Relaxed surfaces of AuLi5O4 (C2/m)

Miller indices refer to the conventional cell with roughly a = 9.9 Å, b = 3.6 Å, c = 5.8 Å, beta = 107.2°. A slab's termination, or an adsorbate's site, needn't be the most stable one. Unless it was free, the lattice is the bulk crystal's, which may come from another functional.

A (110) slab (3 Au, 15 Li and 12 O atoms), relaxed in r2SCAN:
30
Lattice="5.294 0 0 -1.7035 5.6255 0 0 0 23.0403" pbc="T T F"
Li 1.316 4.99 7.23
Li 2.343 2.191 7.294
O 3.724 1.057 7.667
O 2.79 3.912 7.672
Li -0.73 2.834 8.05
Au 0.09 0.026 8.106
O 0.969 1.775 8.583
O 0.033 4.599 8.572
Li 2.538 0.703 9.14
Li 1.554 3.53 9.106
Li -0.146 4.553 10.513
Li 0.836 1.731 10.554
O 2.383 0.666 11.049
O 1.455 3.496 11.034
Li 3.177 2.429 11.52
Au 2.325 5.242 11.52
O -0.396 1.363 12.006
O 3.97 4.193 11.992
Li 1.205 0.306 12.527
Li 0.223 3.128 12.486
Li 4.799 1.329 13.934
Li 3.815 4.156 13.9
O 1.026 0.26 14.469
O 0.09 3.084 14.457
Au 0.97 4.833 14.934
Li 1.789 2.025 14.991
O 3.563 0.947 15.368
O 2.629 3.802 15.373
Li 4.01 2.668 15.747
Li 3.334 5.494 15.811

A (010) slab (6 Au, 30 Li and 24 O atoms), relaxed in r2SCAN:
60
Lattice="5.8778 0 0 -2.809 9.4493 0 0 0 23.372" pbc="T T F"
Li 2.939 0 6.926
Au 0 0 7.113
O 1.466 1.371 7.133
Li 0.05 2.592 7.15
Li 3.019 6.858 7.15
O 1.602 8.078 7.133
O 4.468 1.43 7.154
Li 2.95 2.407 7.158
Li 0.119 7.042 7.158
O -1.4 8.019 7.154
O 2.946 3.291 8.908
O 0.051 3.37 8.913
Li -1.405 4.725 8.919
Au 1.534 4.725 8.908
O 3.017 6.079 8.913
O 0.122 6.158 8.908
Li 1.472 1.944 8.952
Li 4.462 2.074 8.959
Li -1.393 7.375 8.959
Li 1.597 7.505 8.952
Au 0 0 10.78
Li 2.939 0 10.755
O 1.479 1.361 10.779
O 4.463 1.432 10.782
Li 2.948 2.634 10.766
Li 0.059 2.764 10.767
Li 3.01 6.685 10.767
Li 0.121 6.815 10.766
O -1.394 8.017 10.782
O 1.589 8.089 10.779
Li 1.476 1.96 12.605
Li 4.464 2.09 12.606
O 2.949 3.292 12.59
O 0.055 3.364 12.593
Li -1.405 4.725 12.617
Au 1.534 4.725 12.592
O 3.014 6.085 12.593
O 0.12 6.157 12.59
Li -1.396 7.359 12.606
Li 1.593 7.489 12.605
Li 2.95 2.65 14.413
Li 0.063 2.78 14.42
Li 3.006 6.669 14.42
Li 0.118 6.799 14.413
Au 0 0 14.463
Li 2.939 0 14.453
O 1.483 1.354 14.459
O 4.466 1.434 14.464
O -1.397 8.016 14.464
O 1.586 8.095 14.459
Li 1.484 2.133 16.222
Li 4.462 2.318 16.214
O 2.944 3.294 16.218
O 0.068 3.354 16.239
O 3.001 6.095 16.239
O 0.125 6.155 16.218
Li -1.393 7.132 16.214
Li 1.585 7.316 16.222
Au 1.534 4.725 16.259
Li -1.405 4.725 16.446
